Relaxed structures from a DFT study of an O vacancy near the interface of amorphous HfO2 on amorphous InGaZnO4

They can include metastable forms and reference structures, such as a clean host or a free molecule. Learned potentials proposed many of the starting structures, and made any amorphous part.

A reaction's end (Ga20H2Hf40In20O159Zn20), relaxed in HSE06:
261
Lattice="11 0 0 0 11 0 0 0 26.3517" pbc="T T T"
O 7.875 1.054 0.056
O 6.082 8.413 0.091
In 1.77 9.459 0.275
O 4.353 5.78 0.432
O 5.223 0.098 0.483
Ga 0.903 4.373 0.712
O 3.454 8.349 0.686
In 9.521 2.18 0.88
O 10.43 5.645 0.947
O 0.285 8.005 0.946
Zn 5.232 2.042 1.023
O 7.685 9.792 1.509
Zn 7.009 7.532 1.591
O 7.207 5.454 1.696
In 4.858 9.6 1.834
In 9.74 9.579 1.831
O 0.761 10.348 1.882
In 1.916 1.111 1.976
O 0.836 2.92 2.029
O 1.88 5.413 1.97
Zn 7.288 0.609 2.062
In 3.633 6.662 2.209
O 3.705 2.194 2.273
Ga 9.012 5.533 2.263
O 8.841 7.485 2.273
O 6.653 2.452 2.355
Ga 0.631 6.796 2.358
O 9.266 0.911 2.65
O 9.26 3.693 2.648
O 5.379 7.781 2.772
O 3.22 10.467 2.849
Zn 2.956 3.833 2.899
Zn 6.189 4.235 2.887
O 1.939 7.858 3.082
O 5.884 10.871 3.402
O 4.525 4.941 3.466
O 10.49 5.979 3.627
Ga 1.631 9.638 3.575
Zn 4.262 0.945 3.745
Zn 8.164 2.485 3.836
In 0.127 3.904 3.807
O 10.312 9.332 3.906
O 1.235 0.644 4.118
O 7.701 6.011 4.521
In 9.154 7.629 4.508
In 10.205 0.405 4.588
O 2.017 4.056 4.603
In 5.817 7.207 4.729
O 3.696 6.891 4.923
Ga 6.869 10.395 4.852
O 6.793 3.295 5.046
O 7.311 8.663 4.969
O 8.195 0.688 5.243
O 10.229 2.674 5.194
O 3.76 1.693 5.438
O 2.059 9.451 5.43
In 3.653 4.893 5.537
Ga 7.281 4.844 5.883
In 2.025 0.63 6.103
Zn 5.449 2.183 6.078
Ga 3.015 8.052 6.126
O 6 0.095 6.334
O 5.661 5.66 6.287
O 9.928 7.516 6.466
O 10.962 10.757 6.497
O 4.761 8.499 6.723
Zn 0.395 8.807 6.766
Ga 10.644 3.061 6.946
Ga 7.747 0.984 7.093
O 0.079 4.774 7.434
O 8.335 4.909 7.4
O 1.837 7.441 7.376
Ga 4.884 10.168 7.473
O 1.003 1.929 7.61
O 3.322 4.536 7.554
Ga 9.77 6.102 7.584
O 6.482 2.251 7.718
Zn 5.551 6.988 7.729
O 3.136 10.713 7.71
O 9.202 2.179 7.771
Zn 1.759 5.619 8.074
O 8.456 10.602 8.083
In 10.394 0.39 8.435
O 7.178 7.302 8.703
O 0.593 9.535 8.84
In 7.802 3.467 8.929
O 5.746 10.423 9.046
Zn 2.029 2.266 9.17
Ga 4.208 4.545 9.252
O 4.506 6.45 9.261
O 10.236 6.671 9.333
In 7.55 9.21 9.275
Ga 2.373 10 9.261
Zn 5.501 1.398 9.461
O 3.932 2.696 9.555
O 6.103 4.492 9.998
O 3.624 8.912 10.031
O 2.398 5.398 10.103
Ga 10.889 8.328 10.065
O 2.146 0.472 10.283
O 7.175 1.969 10.297
O 10.087 0.902 10.399
Ga 3.149 7.138 10.543
O 9.004 3.964 10.612
In 6.316 6.61 10.551
O 9.267 9.017 10.602
Ga 9.611 5.692 10.785
O 1.346 2.757 10.949
O 1.379 7.893 11.069
O 6.476 8.783 11.092
Ga 4.907 9.843 11.125
O 5.022 0.672 11.306
In 8.326 0.685 11.382
Zn 0.639 0.602 11.557
In 3.372 1.849 11.577
Ga 1.693 4.414 11.624
O 8.16 6.433 11.614
Zn 6.774 3.363 11.704
O 10.99 5.215 11.902
O 4.532 6.734 11.869
O 3.465 3.919 12.166
In 9.863 3.243 12.473
In 8.568 8.447 12.536
O 0.288 9.946 12.573
O 4.245 9.425 12.813
O 7.928 2.174 12.905
Ga 4.445 5.23 12.889
Ga 1.037 8.315 12.956
O 8.077 10.508 13.015
O 10.764 1.556 13.188
O 6.165 4.529 13.153
O 2.63 1.019 13.324
O 1.994 6.698 13.449
O 10.371 7.482 13.352
Zn 5.529 8.281 13.537
O 1.134 3.908 13.591
Zn 7.742 5.795 13.717
O 7.228 7.634 13.838
O 9.372 4.605 13.986
Zn 10.274 10.716 13.96
Hf 0.209 5.724 14.122
Zn 3.248 10.324 14.158
Hf 1.411 2.115 14.462
Hf 7.416 0.964 14.636
O 4.244 5.521 14.717
O 1.835 8.852 14.75
O 5.646 2.255 15.08
Hf 2.97 7.14 15.273
Hf 5.65 4.234 15.399
O 4.703 8.205 15.356
O 8.96 10.885 15.39
O 0.659 0.305 15.522
O 8.427 2.349 15.73
O 7.327 5.186 15.672
O 6.081 10.823 15.733
O 2.86 2.611 15.843
O 1.621 5.667 15.81
O 0.087 2.778 15.936
O 10.177 6.001 15.907
O 3.336 10.734 16.07
Hf 9.164 4.261 16.196
Hf 4.507 1.26 16.526
Hf 9.996 1.144 16.586
Hf 1.3 9.724 16.728
Hf 5.824 9.037 16.81
O 7.488 8.024 16.952
O 2.379 7.841 17.145
O 10.788 8.249 17.127
O 5.371 4.275 17.335
Hf 0.567 6.395 17.425
Hf 1.738 3.326 17.474
O 10.853 4.316 17.655
O 10.471 10.585 17.82
O 5.071 7.402 17.939
O 5.825 1.452 18.045
O 8.286 4.603 17.968
Hf 9.029 8.734 18.149
Hf 6.727 6.1 18.159
O 9.314 1.945 18.315
O 3.451 2.275 18.261
O 2.257 10.23 18.371
O 2.079 5.134 18.525
O 1.017 1.939 18.634
O 5.08 9.903 18.556
O 7.937 10.37 18.56
Hf 3.519 8.48 19.042
Hf 5.195 3.199 19.145
O 8.104 7.169 19.214
Hf 9.797 3.741 19.305
O 10.558 6.13 19.303
Hf 9.661 0.378 19.657
Hf 2.528 0.819 19.689
O 5.824 5.276 19.704
O 1.65 7.758 19.714
Hf 6.282 0.236 19.756
O 9.977 8.969 19.971
O 6.81 2.484 20.167
Hf 1.346 5.746 20.331
O 4.527 1.244 20.372
O 0.521 0.16 20.614
O 8.63 4.744 20.568
O 0.398 4.01 20.694
O 4.232 7.581 20.695
O 2.931 9.89 20.677
O 9.691 2.163 20.766
O 4.168 3.815 20.791
O 8.074 0.156 20.912
Hf 9.229 6.658 20.919
Hf 0.782 9.111 21.084
O 2.254 2.003 21.369
O 5.96 9.913 21.478
Hf 4.66 5.702 21.591
Hf 7.481 3.526 21.737
O 0.128 6.984 21.727
Hf 0.371 2.222 21.879
O 2.511 5.855 21.949
O 7.904 7.826 21.865
Hf 4.099 2.324 22.318
O 6.507 5.216 22.278
Hf 4.161 9.224 22.297
Hf 7.893 9.775 22.391
O 10.067 9.629 22.535
O 2.007 8.612 22.707
O 4.006 0.226 22.86
O 6.128 2.418 22.886
O 8.951 5.665 22.904
O 5.105 7.404 23.113
O 4.15 4.304 23.206
O 8.661 2.901 23.253
Hf 1.479 6.811 23.403
O 0.608 0.842 23.472
O 0.371 3.399 23.513
Hf 7.224 6.728 23.563
O 8.501 0.139 24.018
O 7.321 8.758 24.13
O 3.245 2.137 24.256
Hf 9.69 4.378 24.342
H 10.991 8.193 24.366
Hf 10.379 10.448 24.372
O 3.996 9.305 24.523
O 6.111 0.307 24.574
Hf 7.281 2 24.59
O 0.122 5.904 24.69
O 2.945 6.378 24.675
Hf 4.121 0.282 24.893
O 5.866 5.833 24.892
Hf 1.217 2.077 25.039
H 1.248 9.648 24.98
Hf 4.024 4.386 25.171
O 8.436 6.296 25.308
Hf 4.563 7.447 25.338
O 8.248 3.573 25.632
O 5.55 3.063 25.733
Hf 10.089 7.235 25.824
Hf 7.281 10.039 25.786
O 10.771 0.845 25.917
O 9.383 9.271 25.895
O 10.75 3.362 25.963
O 2.268 3.741 25.976
O 2.463 0.636 26.234
Zn 6.909 4.871 26.233

A reaction's end (Ga20Hf40In20O159Zn20), relaxed in HSE06:
259
Lattice="11 0 0 0 11 0 0 0 26.3517" pbc="T T T"
O 7.891 1.044 0.042
O 6.071 8.397 0.109
O 4.366 5.741 0.422
O 5.219 0.063 0.469
O 3.393 8.298 0.645
Ga 0.882 4.367 0.732
In 9.518 2.211 0.88
O 10.31 5.546 0.876
Zn 5.236 2.012 1.008
O 0.091 7.937 1.209
O 7.752 9.773 1.465
Zn 6.948 7.483 1.619
O 7.157 5.393 1.711
In 4.768 9.557 1.793
O 0.826 10.25 1.809
In 1.903 1.026 1.87
In 9.776 9.609 1.879
O 0.814 2.873 1.992
O 1.819 5.411 1.988
Zn 7.294 0.564 2.055
O 3.67 2.156 2.211
In 3.615 6.619 2.171
Ga 8.97 5.495 2.267
O 8.738 7.413 2.325
O 6.626 2.399 2.367
Ga 0.648 6.796 2.544
O 9.278 0.876 2.638
O 9.233 3.648 2.649
O 5.327 7.76 2.777
Zn 2.932 3.77 2.901
Zn 6.156 4.184 2.912
O 3.238 10.476 2.862
O 2.004 7.828 3.158
O 5.885 10.833 3.369
O 4.482 4.899 3.463
Ga 1.669 9.633 3.533
Zn 4.275 0.949 3.71
O 10.451 5.912 3.657
Zn 8.139 2.435 3.843
In 0.102 3.832 3.789
O 10.263 9.299 3.936
O 1.212 0.608 4.084
O 7.647 5.98 4.54
In 9.081 7.607 4.513
In 10.194 0.374 4.595
O 1.983 4.017 4.591
In 5.771 7.165 4.733
Ga 6.833 10.368 4.841
O 6.769 3.267 5.037
O 3.677 6.836 4.974
O 7.251 8.633 4.995
O 8.171 0.661 5.231
O 10.207 2.632 5.197
O 3.745 1.701 5.401
O 2.054 9.442 5.417
In 3.621 4.837 5.547
Ga 7.247 4.808 5.898
In 2.017 0.609 6.071
Zn 5.431 2.155 6.076
Ga 2.988 8.034 6.128
O 5.973 0.081 6.324
O 5.626 5.603 6.313
O 9.898 7.497 6.456
O 10.953 10.74 6.496
O 4.731 8.48 6.736
Zn 0.367 8.792 6.738
Ga 10.634 3.041 6.942
Ga 7.735 0.965 7.082
O 0.06 4.755 7.43
O 8.318 4.886 7.402
O 1.798 7.433 7.376
Ga 4.866 10.15 7.471
O 0.995 1.91 7.598
O 3.279 4.504 7.566
Ga 9.752 6.084 7.574
O 6.472 2.232 7.711
Zn 5.534 6.967 7.721
O 3.125 10.718 7.702
O 9.189 2.16 7.766
Zn 1.734 5.612 8.076
O 8.446 10.587 8.075
In 10.385 0.377 8.431
O 7.162 7.288 8.695
O 0.581 9.532 8.836
In 7.793 3.449 8.926
O 5.736 10.409 9.04
Zn 2.027 2.252 9.153
Ga 2.361 9.993 9.249
Ga 4.191 4.532 9.25
O 4.493 6.433 9.257
O 10.225 6.658 9.324
In 7.54 9.195 9.265
Zn 5.495 1.384 9.453
O 3.928 2.681 9.551
O 6.094 4.478 9.997
Ga 10.88 8.316 10.05
O 3.615 8.903 10.017
O 2.385 5.391 10.104
O 2.143 0.462 10.28
O 7.166 1.957 10.294
O 10.076 0.9 10.395
In 6.308 6.596 10.542
Ga 3.14 7.13 10.538
O 8.993 3.955 10.609
O 9.26 9.009 10.593
Ga 9.604 5.682 10.777
O 1.343 2.745 10.94
O 1.37 7.89 11.057
O 6.471 8.774 11.088
Ga 4.898 9.832 11.11
O 5.02 0.66 11.302
In 8.316 0.674 11.377
Zn 0.632 0.606 11.546
In 3.37 1.839 11.567
Ga 1.69 4.401 11.617
O 8.154 6.424 11.609
Zn 6.766 3.358 11.696
O 10.984 5.203 11.894
O 4.53 6.729 11.863
O 3.468 3.911 12.153
In 9.855 3.236 12.464
In 8.566 8.443 12.527
O 0.291 9.955 12.571
O 4.234 9.413 12.8
O 7.924 2.169 12.902
Ga 4.443 5.223 12.882
Ga 1.038 8.322 12.941
O 8.087 10.505 13.019
O 6.165 4.525 13.149
O 10.767 1.561 13.19
O 2.639 1.024 13.325
O 10.373 7.484 13.334
O 1.999 6.71 13.433
Zn 5.528 8.274 13.516
O 1.147 3.913 13.585
Zn 7.742 5.793 13.701
O 7.228 7.633 13.835
O 9.378 4.602 13.979
Zn 10.273 10.717 13.957
Hf 0.215 5.73 14.102
Zn 3.253 10.325 14.146
Hf 1.416 2.12 14.456
Hf 7.423 0.971 14.636
O 4.245 5.524 14.709
O 1.838 8.86 14.745
O 5.653 2.261 15.085
Hf 2.977 7.153 15.257
O 4.715 8.209 15.345
Hf 5.655 4.243 15.393
O 8.966 10.891 15.396
O 0.663 0.309 15.525
O 8.437 2.355 15.731
O 7.335 5.192 15.661
O 6.088 10.831 15.73
O 2.866 2.611 15.844
O 1.625 5.685 15.786
O 0.098 2.778 15.939
O 10.181 6.016 15.886
O 3.345 10.734 16.062
Hf 9.172 4.271 16.179
Hf 4.514 1.262 16.526
Hf 10.005 1.149 16.588
Hf 1.323 9.737 16.727
Hf 5.838 9.043 16.797
O 7.515 8.053 16.963
O 2.39 7.856 17.136
O 10.795 8.269 17.131
O 5.385 4.287 17.331
Hf 0.57 6.409 17.394
Hf 1.751 3.329 17.473
O 10.868 4.335 17.636
O 10.49 10.603 17.841
O 5.088 7.415 17.929
O 5.846 1.458 18.039
O 8.303 4.626 17.955
Hf 6.753 6.124 18.155
Hf 9.052 8.755 18.173
O 9.336 1.972 18.319
O 3.469 2.28 18.259
O 2.284 10.255 18.369
O 2.098 5.152 18.491
O 5.112 9.917 18.55
O 7.972 10.401 18.582
O 1.03 1.957 18.655
Hf 3.54 8.505 19.034
Hf 5.225 3.204 19.13
O 8.122 7.188 19.221
Hf 9.812 3.776 19.288
O 10.579 6.159 19.283
Hf 9.694 0.421 19.668
Hf 2.543 0.832 19.705
O 5.85 5.294 19.694
O 1.675 7.791 19.715
Hf 6.319 0.256 19.753
O 9.988 8.969 20.02
O 6.844 2.482 20.157
Hf 1.38 5.781 20.29
O 4.549 1.245 20.369
O 0.53 0.164 20.632
O 8.65 4.771 20.557
O 0.423 4.051 20.657
O 4.266 7.605 20.678
O 2.951 9.906 20.684
O 9.698 2.217 20.787
O 4.202 3.814 20.767
O 8.127 0.164 20.938
Hf 9.267 6.677 20.924
Hf 0.797 9.124 21.109
O 2.268 2.029 21.379
O 6.001 9.929 21.482
Hf 4.713 5.706 21.563
Hf 7.543 3.517 21.732
O 0.179 6.978 21.72
Hf 0.393 2.332 21.889
O 2.568 5.835 21.897
O 7.93 7.835 21.866
Hf 4.138 2.339 22.302
O 6.553 5.206 22.267
Hf 4.203 9.224 22.284
Hf 7.911 9.77 22.394
O 2.063 8.591 22.706
O 10.175 9.535 22.674
O 4.006 0.234 22.855
O 6.174 2.419 22.866
O 8.979 5.691 22.891
O 5.122 7.379 23.08
O 4.202 4.307 23.171
O 8.699 2.956 23.296
Hf 1.583 6.792 23.352
O 0.585 0.94 23.474
O 0.418 3.547 23.492
Hf 7.231 6.729 23.556
O 8.498 0.17 23.978
O 7.264 8.776 24.11
O 3.291 2.194 24.249
Hf 9.692 4.453 24.371
Hf 10.352 10.573 24.41
O 4.039 9.29 24.497
O 6.115 0.335 24.58
Hf 7.282 2.026 24.607
O 0.077 6.213 24.637
O 2.998 6.303 24.643
Hf 4.12 0.272 24.878
O 5.877 5.828 24.885
Hf 1.26 2.125 25.039
Hf 4.037 4.363 25.139
O 8.431 6.29 25.296
Hf 4.568 7.429 25.345
O 5.585 3.055 25.727
O 8.273 3.583 25.667
O 9.367 9.222 25.783
Hf 7.261 10.027 25.783
O 10.778 3.383 25.911
O 10.79 0.891 25.953
O 2.275 3.775 25.986
Hf 10.037 7.235 25.98
O 2.44 0.643 26.124
Zn 6.882 4.847 26.245
In 1.589 9.242 26.283
